Relaxed surfaces of Ti3B4Cd2 (P-3m1)

Miller indices refer to the conventional cell with roughly a = 3.0 Å, c = 13.5 Å. A slab's termination, or an adsorbate's site, needn't be the most stable one. Unless it was free, the lattice is the bulk crystal's, which may come from another functional.

A (0001) slab (4 B, 2 Cd and 3 Ti atoms), relaxed in r2SCAN+rVV10:
9
Lattice="3.0378 0 0 -1.5189 2.6308 0 0 0 25.7773" pbc="T T F"
Cd 1.519 0.877 7.308
Ti 0 0 9.739
B 1.519 0.877 11.274
B 0 1.754 11.262
Ti 0 0 12.889
B 1.519 0.877 14.515
B 0 1.754 14.504
Ti 0 0 16.039
Cd 0 1.754 18.47

A (01-13) slab (20 B, 10 Cd and 15 Ti atoms), relaxed in r2SCAN+rVV10:
45
Lattice="3.0378 0 0 -1.5189 15.7409 0 0 0 25.2125" pbc="T T F"
Ti 0 9.119 7.404
Cd 1.519 6.452 7.504
B 1.519 10.672 7.536
Cd 0 3.831 8.092
B 0 11.233 8.134
B 0 14.762 8.114
Ti 1.519 13.06 8.167
B 1.519 15.302 8.668
Ti 1.519 1.3 8.758
Ti 1.519 10.333 9.739
B 0 12.089 9.7
Cd 0 7.774 9.999
B 0 0.446 10.259
Ti 0 14.372 10.41
Cd 1.519 5.187 10.459
B 1.519 12.552 10.451
Ti 0 2.665 10.926
B 1.519 0.92 11.003
Ti 0 11.696 12.006
B 1.519 13.429 11.977
Cd 1.519 9.172 12.416
B 1.519 1.841 12.498
Ti 0 0 12.606
B 0 13.9 12.714
Cd 0 6.569 12.797
B 0 2.312 13.235
Ti 1.519 4.045 13.206
B 0 14.821 14.209
Ti 1.519 13.076 14.286
Ti 1.519 1.369 14.802
B 0 3.189 14.761
Cd 0 10.554 14.754
B 1.519 15.294 14.954
Cd 1.519 7.967 15.213
B 1.519 3.651 15.513
Ti 0 5.408 15.474
B 0 0.439 16.544
Ti 0 14.441 16.455
Ti 0 2.681 17.045
B 1.519 0.979 17.099
B 1.519 4.508 17.078
Cd 1.519 11.91 17.12
B 0 5.069 17.676
Cd 0 9.289 17.708
Ti 1.519 6.622 17.809

A (11-20) slab (28 B, 14 Cd and 21 Ti atoms), relaxed in r2SCAN+rVV10:
63
Lattice="5.2616 0 0 0 13.6193 0 0 0 23.8133" pbc="T T F"
Ti 2.639 2.94 7.286
Ti 2.622 10.679 7.286
Ti 2.631 0 7.374
B 0.866 1.606 7.362
B 4.399 1.597 7.369
Cd 4.395 5.542 7.38
Cd 0.867 8.078 7.38
B 0.862 12.022 7.369
B 4.396 12.013 7.362
Cd 1.798 5.494 8.706
Cd 3.463 8.125 8.706
Ti 0 0 8.831
Ti 5.259 3.11 8.809
Ti 0.003 10.51 8.809
B 1.756 1.589 8.864
B 3.507 1.6 8.866
B 1.755 12.019 8.866
B 3.506 12.03 8.864
Ti 2.631 0 10.4
B 0.878 1.63 10.383
B 4.386 1.614 10.384
Ti 2.64 3.123 10.377
Cd 4.401 5.561 10.403
Cd 0.861 8.058 10.403
Ti 2.621 10.497 10.377
B 0.876 12.005 10.384
B 4.383 11.989 10.383
Ti 0 0 11.907
B 1.752 1.619 11.907
B 3.512 1.627 11.907
Ti 0.001 3.133 11.907
Cd 1.782 5.521 11.907
Cd 3.479 8.098 11.907
Ti 5.261 10.487 11.907
B 1.75 11.992 11.907
B 3.51 12 11.907
Ti 2.631 0 13.413
B 0.878 1.63 13.43
B 4.386 1.614 13.429
Ti 2.64 3.123 13.436
Cd 4.401 5.561 13.41
Cd 0.861 8.058 13.41
Ti 2.621 10.497 13.436
B 0.876 12.005 13.429
B 4.383 11.989 13.43
B 1.756 1.589 14.949
B 3.507 1.6 14.947
B 1.755 12.019 14.947
B 3.506 12.03 14.949
Ti 0 0 14.982
Ti 5.259 3.11 15.004
Ti 0.003 10.51 15.004
Cd 1.798 5.494 15.108
Cd 3.463 8.125 15.108
Ti 2.631 0 16.439
B 4.399 1.597 16.444
Cd 4.395 5.542 16.433
Cd 0.867 8.078 16.433
B 0.862 12.022 16.444
B 0.866 1.606 16.451
Ti 2.639 2.94 16.527
Ti 2.622 10.679 16.527
B 4.396 12.013 16.451

A (11-21) slab (28 B, 14 Cd and 21 Ti atoms), relaxed in r2SCAN+rVV10 with the first 25 atoms held:
63
Lattice="5.2616 0 0 2.6308 13.7037 0 0 0 24.9849" pbc="T T F"
Ti 2.631 9.913 10.635
B 4.385 11.418 10.803
B 6.138 11.429 10.804
Ti 2.631 13.03 10.983
B 1.754 0.928 11.162
B 3.508 0.939 11.163
Ti 5.262 2.443 11.331
Cd 1.754 4.831 11.597
Cd 3.508 7.357 11.879
Ti 5.262 9.745 12.145
B 7.015 11.249 12.313
B 3.508 11.261 12.314
Ti 5.262 12.862 12.492
B 0.877 0.771 12.672
B 4.385 0.76 12.671
Ti 2.631 2.275 12.84
Cd 4.385 4.663 13.106
Cd 6.138 7.189 13.388
Ti 2.631 9.577 13.654
B 4.385 11.081 13.822
B 6.138 11.092 13.823
Ti 2.631 12.694 14.002
B 1.754 0.591 14.181
B 3.508 0.603 14.182
Ti 5.262 2.107 14.35
Cd 6.193 7.793 7.477
Ti 2.635 10.418 7.595
B 4.398 11.749 7.803
B 6.124 11.748 7.807
Ti 2.633 13.351 7.99
B 1.773 1.244 8.16
B 3.499 1.251 8.154
Ti 5.275 2.583 8.211
Cd 1.872 5.126 8.418
Cd 3.544 7.703 8.717
Ti 5.262 10.105 9.097
B 3.507 11.61 9.296
B 7.018 11.599 9.296
Ti 5.264 13.197 9.434
B 0.877 1.086 9.649
B 4.388 1.077 9.644
Ti 2.632 2.589 9.761
Cd 4.487 4.994 9.818
Cd 6.144 7.512 10.438
Cd 1.748 4.508 14.547
Cd 3.406 7.027 15.167
Ti 5.26 9.431 15.224
B 3.504 10.943 15.341
B 7.015 10.935 15.336
Ti 5.26 12.527 15.551
B 0.875 0.422 15.689
B 4.385 0.41 15.689
Ti 2.63 1.915 15.888
Cd 4.348 4.318 16.268
Cd 6.02 6.894 16.567
Ti 2.618 9.437 16.774
B 4.393 10.769 16.831
B 6.119 10.776 16.825
Ti 2.629 12.373 16.995
B 1.769 0.272 17.178
B 3.494 0.271 17.182
Ti 5.257 1.602 17.39
Cd 1.699 4.227 17.508

A (1 0 -1 10) slab (36 B, 18 Cd and 27 Ti atoms), relaxed in r2SCAN+rVV10 with the first 51 atoms held:
81
Lattice="3.0378 0 0 0 29.624 0 0 0 30.1814" pbc="T T F"
B 0 2.4 11.634
Ti 0 12.376 11.828
B 1.519 1.627 12.047
B 0 8.56 12.087
Cd 0 22.436 12.188
Ti 1.519 27.435 12.306
B 1.519 7.786 12.5
Ti 1.519 3.925 12.672
B 1.519 0.064 12.843
Ti 1.519 10.039 13.038
Cd 0 15.038 13.156
B 1.519 6.223 13.296
B 0 28.914 13.257
Cd 1.519 20.1 13.397
Ti 0 25.098 13.515
B 0 5.45 13.71
Ti 0 1.589 13.881
B 0 27.352 14.053
Ti 0 7.703 14.247
Cd 1.519 12.701 14.365
B 0 3.887 14.506
B 1.519 26.578 14.466
Cd 0 17.764 14.607
Ti 1.519 22.762 14.725
B 1.519 3.114 14.919
Ti 1.519 28.877 15.091
B 1.519 25.015 15.262
Ti 1.519 5.367 15.457
Cd 0 10.365 15.575
B 1.519 1.551 15.715
B 0 24.242 15.675
Cd 1.519 15.428 15.816
Ti 0 20.426 15.934
B 0 0.777 16.129
Ti 0 26.54 16.3
B 0 22.679 16.472
Ti 0 3.031 16.666
Cd 1.519 8.029 16.784
B 1.519 21.906 16.885
B 0 28.839 16.925
Cd 0 13.091 17.026
Ti 1.519 18.09 17.143
B 1.519 28.065 17.338
Ti 1.519 24.204 17.51
B 1.519 20.343 17.681
Ti 1.519 0.694 17.876
Cd 0 5.693 17.994
B 0 19.569 18.094
B 1.519 26.502 18.134
Ti 0 15.753 18.353
B 0 25.729 18.548
Cd 0 2.04 7.491
Cd 1.519 29.323 8.559
Ti 0 4.794 8.76
B 0 7.114 9.345
B 1.519 6.366 9.54
Cd 0 27.061 9.749
Ti 1.519 2.546 9.883
Ti 1.519 8.557 10.284
B 1.519 4.772 10.455
B 0 3.988 10.866
Cd 1.519 24.764 10.946
B 1.519 10.981 11.021
Ti 0 0.156 11.076
B 0 10.179 11.217
Ti 0 6.256 11.499
Ti 0 21.873 18.682
B 0 17.95 18.964
Ti 0 27.973 19.106
Cd 1.519 3.365 19.236
B 1.519 17.148 19.16
B 0 24.141 19.315
B 1.519 23.357 19.726
Ti 1.519 19.572 19.898
Ti 1.519 25.583 20.299
Cd 0 1.068 20.432
B 1.519 21.764 20.641
B 0 21.015 20.836
Ti 0 23.335 21.421
Cd 1.519 28.43 21.623
Cd 0 26.089 22.69

A (11-23) slab (32 B, 16 Cd and 24 Ti atoms), relaxed in r2SCAN+rVV10:
72
Lattice="5.2616 0 0 2.6308 14.3614 0 0 0 26.7729" pbc="T T F"
Ti 5.304 10.028 7.427
B 3.505 11.263 7.855
B 7.039 11.275 7.857
Cd 6.208 7.142 8.139
Ti 5.269 12.82 8.344
Cd 1.962 4.395 8.571
Ti 2.639 9.422 8.835
B 3.503 14.346 8.809
B 7.034 14.35 8.814
Ti 2.623 1.307 9.112
B 4.393 10.853 9.298
B 6.147 10.868 9.306
Cd 3.601 6.678 9.412
Cd 4.573 3.727 9.614
Ti 2.639 12.382 9.731
B 4.396 13.897 10.241
B 6.143 13.913 10.245
Ti 5.258 8.942 10.275
Ti 5.276 0.996 10.633
B 3.509 10.381 10.739
B 7.018 10.376 10.739
Cd 6.144 6.141 11.016
Ti 5.266 11.916 11.239
Cd 1.872 3.259 11.369
Ti 2.62 8.453 11.718
B 3.515 13.474 11.699
B 7.024 13.465 11.697
Ti 2.644 0.539 12.158
B 4.38 9.903 12.181
B 6.138 9.912 12.181
Cd 3.484 5.675 12.38
Ti 2.632 11.458 12.668
Cd 4.445 2.871 12.846
B 4.389 13.005 13.147
Ti 5.242 7.998 13.167
B 6.148 13.014 13.15
Ti 0.019 0.098 13.606
B 1.745 9.443 13.623
B 3.504 9.453 13.626
Cd 6.078 5.226 13.927
Ti 5.26 11 14.105
Cd 1.777 2.421 14.393
Ti 2.617 7.558 14.615
B 7.016 12.546 14.591
B 3.513 12.554 14.592
B 4.378 8.984 15.074
B 6.13 8.993 15.076
Ti 5.272 14.005 15.055
Cd 3.39 4.837 15.404
Ti 2.626 10.542 15.534
Cd 4.38 1.955 15.757
B 4.383 12.076 16.034
B 6.136 12.082 16.034
Ti 5.247 7.101 16.14
B 1.749 8.544 16.527
B 3.496 8.561 16.532
Ti 2.635 13.516 16.498
Ti 5.254 10.076 17.042
Cd 5.95 4.37 17.159
Cd 1.661 1.418 17.361
B 3.5 11.605 17.475
B 7.007 11.59 17.467
Ti 2.638 6.79 17.661
Ti 5.253 13.036 17.938
B 4.39 8.112 17.964
B 6.12 8.108 17.959
Cd 3.299 3.702 18.202
Ti 2.623 9.638 18.429
Cd 4.315 0.955 18.634
B 4.387 11.195 18.918
B 6.115 11.183 18.916
Ti 2.588 12.43 19.346

A (11-24) slab (32 B, 16 Cd and 24 Ti atoms), relaxed in r2SCAN+rVV10 with the first 30 atoms held:
72
Lattice="5.2616 0 0 0 14.913 0 0 0 26.9652" pbc="T T F"
Ti 2.631 14.683 11.292
Ti 0 11.2 11.402
Ti 2.631 7.717 11.511
Cd 3.508 4.905 11.92
B 0.877 9.11 12.133
B 4.385 9.099 12.128
B 1.754 12.672 12.058
B 3.508 12.682 12.063
Cd 4.385 1.964 12.271
Ti 0 14.064 12.68
Ti 2.631 10.581 12.789
Ti 0 7.099 12.898
Cd 0.877 4.286 13.307
B 4.385 12.053 13.446
B 1.754 8.481 13.515
B 3.508 8.491 13.52
B 0.877 12.063 13.45
Cd 1.754 1.345 13.658
Ti 2.631 13.446 14.067
Ti 0 9.963 14.176
Ti 2.631 6.48 14.286
Cd 3.508 3.667 14.694
B 1.754 11.434 14.833
B 3.508 11.445 14.837
B 0.877 7.872 14.907
B 4.385 7.862 14.902
Cd 4.385 0.727 15.045
Ti 0 12.827 15.454
Ti 2.631 9.344 15.563
Ti 0 5.861 15.673
Ti 0.033 9.788 7.405
Cd 0.875 6.901 7.804
B 3.498 10.949 7.985
B 1.778 10.957 7.992
Ti 2.652 8.994 8.746
Ti 0.001 12.446 8.66
Cd 3.555 6.135 9.062
B 1.766 13.918 9.322
B 3.487 13.91 9.315
B 0.885 10.381 9.376
B 4.391 10.373 9.369
Cd 4.595 3.326 9.46
Ti 5.236 0.277 9.776
Ti 2.632 11.844 9.981
Ti 5.25 8.353 10.126
Cd 1.924 2.572 10.507
Cd 0.971 5.531 10.498
B 1.756 9.728 10.746
B 3.509 9.737 10.749
B 0.873 13.305 10.679
B 4.384 13.288 10.671
B 0.875 10.816 16.219
B 4.383 10.807 16.217
B 1.758 7.239 16.287
B 3.509 7.257 16.294
Cd 1.66 0.1 16.468
Cd 0.707 3.06 16.458
Ti 2.643 12.191 16.839
Ti 5.26 8.7 16.984
Ti 2.657 5.354 17.189
Cd 3.297 2.305 17.505
B 0.864 6.626 17.643
B 4.406 6.634 17.65
B 1.745 10.163 17.589
B 3.501 10.171 17.596
Cd 4.338 14.41 17.903
Ti 5.241 11.55 18.219
Ti 2.63 8.099 18.305
B 0.853 9.587 18.974
B 4.394 9.595 18.98
Cd 1.756 13.643 19.161
Ti 2.598 10.756 19.56

A (11-25) slab (32 B, 16 Cd and 24 Ti atoms), relaxed in r2SCAN+rVV10 with the first 32 atoms held:
72
Lattice="5.2616 0 0 2.6308 15.5936 0 0 0 27.0408" pbc="T T F"
Ti 2.631 6.937 11.33
Cd 3.508 4.099 11.486
Ti 5.262 10.416 11.531
Cd 4.385 1.139 11.575
Ti 2.631 13.894 11.731
B 4.385 8.258 12.067
B 6.138 8.268 12.072
B 3.508 11.833 12.321
B 7.015 11.823 12.315
Ti 5.262 6.197 12.656
Cd 0.877 3.359 12.813
Cd 1.754 0.399 12.901
Ti 2.631 9.676 12.857
Ti 5.262 13.155 13.058
B 1.754 7.519 13.393
B 3.508 7.529 13.399
B 4.385 11.083 13.642
B 6.138 11.093 13.647
Ti 2.631 5.457 13.983
Cd 3.508 2.619 14.139
Ti 5.262 8.936 14.184
Cd 7.015 15.253 14.228
Ti 2.631 12.415 14.385
B 4.385 6.779 14.72
B 6.138 6.789 14.725
B 1.754 10.343 14.968
B 3.508 10.353 14.974
Ti 5.262 4.718 15.309
Cd 0.877 1.879 15.466
Ti 2.631 8.196 15.51
Cd 4.385 14.513 15.555
Ti 5.262 11.675 15.711
Ti 5.301 9.37 7.428
Cd 6.119 6.433 7.603
B 1.779 10.489 8.118
B 3.5 10.475 8.109
Ti 2.645 8.474 8.687
Cd 3.517 5.618 8.802
Ti 5.263 11.902 8.912
B 4.392 9.774 9.435
B 6.146 9.787 9.445
B 3.488 13.299 9.693
B 7.033 13.306 9.7
Ti 5.253 7.687 9.993
Cd 0.898 4.771 10.092
Cd 1.824 1.917 10.216
Ti 2.634 11.186 10.178
Ti 5.244 14.533 10.248
B 1.755 9.009 10.748
B 3.51 9.017 10.75
B 4.385 12.562 10.989
B 6.136 12.577 10.996
B 1.757 6.035 16.045
B 3.507 6.049 16.052
B 4.382 9.595 16.291
B 6.137 9.603 16.293
Cd 3.438 1.101 16.825
Ti 2.649 4.078 16.793
Ti 5.258 7.426 16.863
Cd 6.994 13.841 16.949
Ti 2.639 10.925 17.048
B 4.404 5.312 17.347
B 6.121 5.306 17.341
B 1.747 8.825 17.596
B 3.5 8.838 17.606
Ti 2.629 6.71 18.129
Cd 4.376 12.993 18.239
Ti 5.248 10.138 18.354
B 4.392 8.137 18.932
B 6.114 8.123 18.923
Cd 7.035 12.179 19.438
Ti 2.591 9.242 19.613

A (20-27) slab (40 B, 20 Cd and 30 Ti atoms), relaxed in r2SCAN+rVV10:
90
Lattice="3.0378 0 0 1.5189 32.8796 0 0 0 25.6263" pbc="T T F"
B 1.519 0.826 7.458
Ti 3.038 2.386 7.549
Cd 3.038 8.688 7.482
B 1.519 29.62 7.86
B 3.038 0.248 8.037
Ti 3.038 31.324 8.01
Cd 1.519 21.248 8.198
Cd 1.519 24.322 8.435
Ti 1.519 27.333 8.432
B 3.038 29.06 8.382
Ti 1.519 18.215 8.506
B 3.038 16.647 8.553
B 1.519 12.568 8.907
Ti 3.038 14.258 9.074
B 1.519 16.09 9.137
Cd 1.519 4.197 9.324
Ti 1.519 10.25 9.396
B 3.038 11.991 9.416
Cd 1.519 7.115 9.559
B 1.519 32.211 9.57
Ti 1.519 1.106 9.703
B 3.038 28.109 9.942
Ti 1.519 29.914 10.171
B 3.038 31.734 10.312
Cd 3.038 19.804 10.541
Ti 3.038 25.869 10.469
B 1.519 15.128 10.644
Cd 3.038 22.841 10.567
B 1.519 27.613 10.663
Ti 3.038 16.886 10.802
B 3.038 10.98 10.955
Ti 1.519 12.809 11.22
B 3.038 14.637 11.379
Ti 3.038 8.73 11.537
Cd 3.038 2.669 11.699
Cd 3.038 5.673 11.696
B 1.519 10.481 11.677
B 3.038 30.769 11.786
Ti 1.519 32.514 11.904
B 1.519 26.591 12.086
Ti 3.038 28.432 12.299
B 1.519 30.272 12.502
Ti 1.519 24.352 12.638
Cd 1.519 21.366 12.748
B 3.038 13.651 12.834
B 3.038 26.091 12.792
Cd 1.519 18.376 12.878
Ti 1.519 15.39 12.988
B 1.519 9.47 13.125
Ti 3.038 11.31 13.327
B 1.519 13.151 13.541
Ti 1.519 7.228 13.722
B 3.038 8.973 13.84
Cd 1.519 1.19 13.93
Cd 1.519 4.194 13.928
B 1.519 29.261 13.95
Ti 3.038 31.012 14.089
B 3.038 25.105 14.248
Ti 1.519 26.933 14.406
B 3.038 28.762 14.671
Ti 3.038 22.856 14.824
B 1.519 12.129 14.963
B 1.519 24.614 14.982
Cd 3.038 16.901 15.059
Cd 3.038 19.938 15.085
Ti 3.038 13.873 15.157
B 3.038 8.008 15.315
Ti 1.519 9.828 15.455
B 3.038 11.633 15.685
Ti 3.038 5.756 15.924
B 1.519 7.531 16.056
Cd 1.519 32.627 16.068
B 3.038 27.75 16.21
Ti 1.519 29.492 16.23
Cd 3.038 2.665 16.302
B 1.519 23.652 16.489
Ti 3.038 25.484 16.552
B 1.519 27.174 16.72
Ti 1.519 21.527 17.12
B 3.038 23.095 17.074
B 3.038 10.682 17.245
Ti 1.519 12.409 17.194
Cd 1.519 15.42 17.191
Cd 1.519 18.494 17.429
B 1.519 6.614 17.59
Ti 3.038 8.418 17.617
B 1.519 10.122 17.766
Ti 1.519 4.476 18.078
Cd 3.038 31.054 18.144
B 3.038 6.036 18.168

A (11-22) slab (28 B, 14 Cd and 21 Ti atoms), relaxed in r2SCAN+rVV10 with the first 25 atoms held:
63
Lattice="5.2616 0 0 0 13.954 0 0 0 25.4832" pbc="T T F"
Ti 0 1.738 10.721
Ti 2.631 9.24 10.838
Cd 1.754 4.083 11.244
B 0.877 10.728 11.17
B 4.385 10.717 11.167
Ti 2.631 12.301 11.521
Cd 3.508 6.564 11.797
B 0.877 13.885 11.874
B 4.385 13.873 11.871
Ti 2.631 1.408 12.203
Ti 0 8.909 12.32
B 1.754 10.386 12.65
Cd 4.385 3.753 12.726
B 3.508 10.397 12.652
Ti 0 11.97 13.003
Cd 0.877 6.234 13.28
B 1.754 13.543 13.354
B 3.508 13.554 13.356
Ti 0 1.077 13.686
Ti 2.631 8.578 13.803
B 0.877 10.067 14.135
B 4.385 10.056 14.132
Cd 1.754 3.422 14.209
Ti 2.631 11.639 14.486
Cd 3.508 5.903 14.762
Cd 1.015 7.573 7.464
Ti 2.637 10.123 7.852
B 0.865 11.411 8.229
B 4.401 11.409 8.226
Cd 2.022 4.892 8.325
Ti 2.631 12.981 8.585
Cd 3.621 7.319 8.666
B 0.858 0.598 8.939
B 4.401 0.605 8.944
Ti 2.615 1.938 9.149
Ti 0.013 9.627 9.319
Cd 4.593 4.349 9.381
B 1.76 11.08 9.691
B 3.509 11.09 9.691
Ti 5.26 12.654 10.007
B 1.753 0.247 10.39
B 3.504 0.264 10.393
Cd 0.872 6.895 10.38
B 0.874 13.217 14.833
B 4.381 13.211 14.833
Ti 2.636 0.736 15.169
Ti 0.007 8.26 15.355
B 1.756 9.745 15.619
B 3.507 9.752 15.625
Cd 4.32 3.122 15.852
Ti 5.254 11.307 16.014
Cd 0.854 5.567 16.349
B 1.745 12.856 16.306
B 3.5 12.873 16.314
Ti 5.252 0.394 16.641
Ti 2.619 8.087 16.861
Cd 1.672 2.727 17.137
B 0.864 9.427 17.084
B 4.394 9.412 17.088
Ti 2.627 10.99 17.425
B 0.852 12.581 17.785
B 4.389 12.596 17.784
Ti 2.583 13.865 18.102

A (11-22) slab (28 B, 14 Cd and 21 Ti atoms), relaxed in r2SCAN+rVV10 with the first 25 atoms held:
63
Lattice="5.2616 0 0 0 13.954 0 0 0 26.0062" pbc="T T F"
Cd 1.754 4.083 11.244
B 0.877 10.728 11.17
B 4.385 10.717 11.167
Ti 2.631 12.301 11.521
Cd 3.508 6.564 11.797
B 0.877 13.885 11.874
B 4.385 13.873 11.871
Ti 2.631 1.408 12.203
Ti 0 8.909 12.32
B 1.754 10.386 12.65
Cd 4.385 3.753 12.726
B 3.508 10.397 12.652
Ti 0 11.97 13.003
Cd 0.877 6.234 13.28
B 1.754 13.543 13.354
B 3.508 13.554 13.356
Ti 0 1.077 13.686
Ti 2.631 8.578 13.803
B 0.877 10.067 14.135
B 4.385 10.056 14.132
Cd 1.754 3.422 14.209
Ti 2.631 11.639 14.486
Cd 3.508 5.903 14.762
B 0.877 13.223 14.839
B 4.385 13.212 14.836
Cd 0.991 7.622 7.438
Ti 2.657 10.069 7.872
B 0.868 11.361 8.225
B 4.405 11.368 8.222
Ti 2.633 12.951 8.58
Cd 3.588 7.228 8.785
B 0.865 0.576 8.921
B 4.397 0.562 8.924
Ti 2.642 1.9 9.143
Ti 0.004 9.588 9.349
Cd 4.394 4.422 9.609
B 1.76 11.061 9.689
B 3.511 11.077 9.693
Ti 0.004 12.635 9.997
Cd 0.932 6.836 10.339
B 1.754 0.233 10.382
B 3.505 0.241 10.388
Ti 5.252 1.729 10.655
Ti 2.627 9.249 10.848
Ti 2.634 0.737 15.158
Ti 0.009 8.257 15.351
B 1.757 9.745 15.619
B 3.508 9.753 15.624
Cd 4.329 3.15 15.667
Ti 5.258 11.305 16.009
B 1.751 12.863 16.314
B 3.502 12.879 16.318
Cd 0.868 5.564 16.397
Ti 5.258 0.398 16.658
Ti 2.619 8.086 16.863
B 0.865 9.425 17.082
B 4.396 9.41 17.085
Cd 1.674 2.758 17.222
Ti 2.628 10.989 17.426
B 0.857 12.572 17.784
B 4.393 12.579 17.781
Ti 2.605 13.871 18.134
Cd 4.271 2.364 18.568

A (10-12) slab (20 B, 10 Cd and 15 Ti atoms), relaxed in r2SCAN+rVV10:
45
Lattice="3.0378 0 0 0 14.6003 0 0 0 27.1637" pbc="T T F"
Ti 0 2.819 7.472
B 1.519 1.28 7.725
B 0 0.836 8.418
Cd 1.519 7.872 8.374
Ti 1.519 13.665 8.766
Cd 1.519 4.925 8.855
B 0 11.996 8.988
B 1.519 11.551 9.621
Ti 1.519 2.006 9.859
Ti 0 9.845 9.961
B 0 0.254 10.105
Cd 0 6.873 10.779
B 1.519 14.545 10.932
Ti 0 12.74 11.192
B 1.519 10.906 11.328
Cd 0 3.937 11.467
B 0 10.583 12.143
Ti 0 1.039 12.314
Ti 1.519 8.852 12.39
B 1.519 13.917 12.577
Cd 1.519 5.938 13.23
B 0 13.594 13.385
Ti 1.519 11.756 13.582
B 0 9.918 13.779
Cd 1.519 2.974 13.934
B 1.519 9.595 14.587
Ti 1.519 0.06 14.773
Ti 0 7.873 14.849
B 0 12.93 15.021
Cd 0 4.975 15.696
B 1.519 12.606 15.835
Ti 0 10.772 15.971
B 1.519 8.968 16.232
Cd 0 2.039 16.385
B 0 8.658 17.059
Ti 0 13.667 17.203
Ti 1.519 6.906 17.305
B 1.519 11.961 17.543
B 0 11.516 18.175
Cd 1.519 3.987 18.309
Ti 1.519 9.847 18.398
B 0 8.076 18.746
Cd 1.519 1.04 18.79
B 1.519 7.632 19.439
Ti 0 6.093 19.692
